Relaxed structures: MgS0.3125Se0.6875/Cd0.5Mg0.5S on InP(001)

Each layer is strained to the substrate's lattice, and an alloy is one quasirandom cell.

Bulk Cd0.5Mg0.5S, strained in its (001) plane (Cd0.5Mg0.5S), relaxed in r2SCAN+rVV10:
{"group": "C2", "cell": {"a": 11.77, "b": 11.77, "c": 11.099, "beta": 90.0}, "sites": [["Cd", "4c", 0.1244, 0.8718, 0.1274], ["Cd", "4c", 0.1248, 0.3784, 0.1291], ["Cd", "4c", 0.1272, 0.1245, 0.8726], ["Cd", "4c", 0.1279, 0.1258, 0.3778], ["Mg", "4c", 0.1229, 0.6239, 0.3792], ["Mg", "4c", 0.1241, 0.6257, 0.8709], ["Mg", "4c", 0.125, 0.8746, 0.62], ["Mg", "4c", 0.1251, 0.3753, 0.6244], ["S", "2a", 0, 0.2507, 0], ["S", "2a", 0, 0.7413, 0], ["S", "2b", 0, 0.2573, 0.5], ["S", "2b", 0, 0.75, 0.5], ["S", "4c", 0.0033, 0.9967, 0.7432], ["S", "4c", 0.0043, 0.5042, 0.7432], ["S", "4c", 0.2424, 0.752, 0.7487], ["S", "4c", 0.2454, 0.4958, 0.496], ["S", "4c", 0.2467, 0.5032, 0.9932], ["S", "4c", 0.2492, 0.7484, 0.2621]]}

A superlattice of the two layers (12 Cd, 36 Mg, 33 S and 15 Se atoms), relaxed in r2SCAN:
96
Lattice="8.3226 0 0 0 8.3226 0 0 0 34.0196" pbc="T T T"
Mg 8.318 4.184 0.712
Mg 4.166 4.174 0.754
Mg 0.05 8.297 0.773
Mg 4.114 8.31 0.814
Se 2.063 4.186 2.202
Se 6.26 4.179 2.222
S 2.065 8.298 2.196
Se 6.26 8.302 2.235
Mg 2.014 2.02 3.582
Mg 6.311 2.088 3.682
Mg 6.249 6.232 3.747
Mg 2.074 6.302 3.659
S 0.034 2.084 5.049
Se 4.131 2.086 5.034
S 4.134 6.237 5.041
S 0.03 6.239 5.053
Mg 0.074 4.163 6.416
Mg 0.009 8.322 6.38
Mg 4.154 8.263 6.428
Mg 4.092 4.222 6.468
S 2.07 4.171 7.876
Se 6.256 4.17 7.869
Se 2.068 8.314 7.891
Se 6.256 8.315 7.877
Mg 2.081 2.147 9.296
Mg 2.073 6.176 9.312
Mg 6.243 2.078 9.369
Mg 6.248 6.245 9.382
Se 0.026 2.077 10.839
Se 4.137 2.073 10.835
Se 0.025 6.245 10.841
Se 4.136 6.249 10.839
Mg 0.006 4.166 12.32
Mg 4.154 4.159 12.319
Mg 4.085 0.002 12.368
Mg 0.08 8.316 12.354
Se 2.08 4.169 13.814
Se 6.242 4.174 13.795
S 2.073 8.313 13.813
Se 6.252 8.31 13.774
Mg 2.027 2.02 15.218
Mg 6.299 2.075 15.249
Mg 6.233 6.248 15.299
Mg 2.09 6.3 15.258
S 0.006 2.125 16.622
S 0.01 6.194 16.591
S 4.152 6.26 16.636
Se 4.159 2.067 16.659
Mg 0.002 4.174 18.003
Mg 4.163 4.232 18.035
Cd 8.305 8.307 18.033
Mg 4.17 8.257 18.066
S 2.074 4.175 19.332
S 6.253 4.239 19.358
S 2.133 8.31 19.419
S 6.183 8.257 19.464
Cd 2.102 2.106 20.831
Cd 6.219 2.116 20.805
Mg 6.239 6.219 20.83
Cd 2.096 6.216 20.867
S 8.256 6.238 22.217
S 4.168 2.142 22.327
S 8.315 2.088 22.263
S 4.24 6.169 22.263
Mg 4.176 4.176 23.698
Cd 8.296 4.179 23.725
Cd 4.185 8.297 23.688
Cd 8.304 8.309 23.705
S 2.146 4.232 25.073
S 6.166 4.161 25.14
S 2.087 8.263 25.144
S 6.24 8.318 25.209
Cd 2.106 2.11 26.504
Mg 6.225 2.099 26.483
Mg 2.098 6.224 26.51
Mg 6.222 6.219 26.495
S 8.316 6.16 27.788
S 4.237 2.09 27.927
S 8.255 2.154 27.855
S 4.166 6.234 27.86
Mg 4.19 4.18 29.233
Mg 8.298 4.177 29.244
Mg 4.18 8.306 29.2
Cd 8.29 8.299 29.196
S 2.085 4.161 30.511
S 2.134 8.32 30.544
S 6.24 4.232 30.611
S 6.175 8.256 30.629
Cd 2.09 2.087 31.999
Cd 6.23 2.081 32.015
Cd 2.1 6.232 32.009
Mg 6.23 6.248 32.037
S 8.278 6.257 33.404
S 0.009 2.064 33.476
S 4.15 2.068 33.507
S 4.212 6.253 33.454
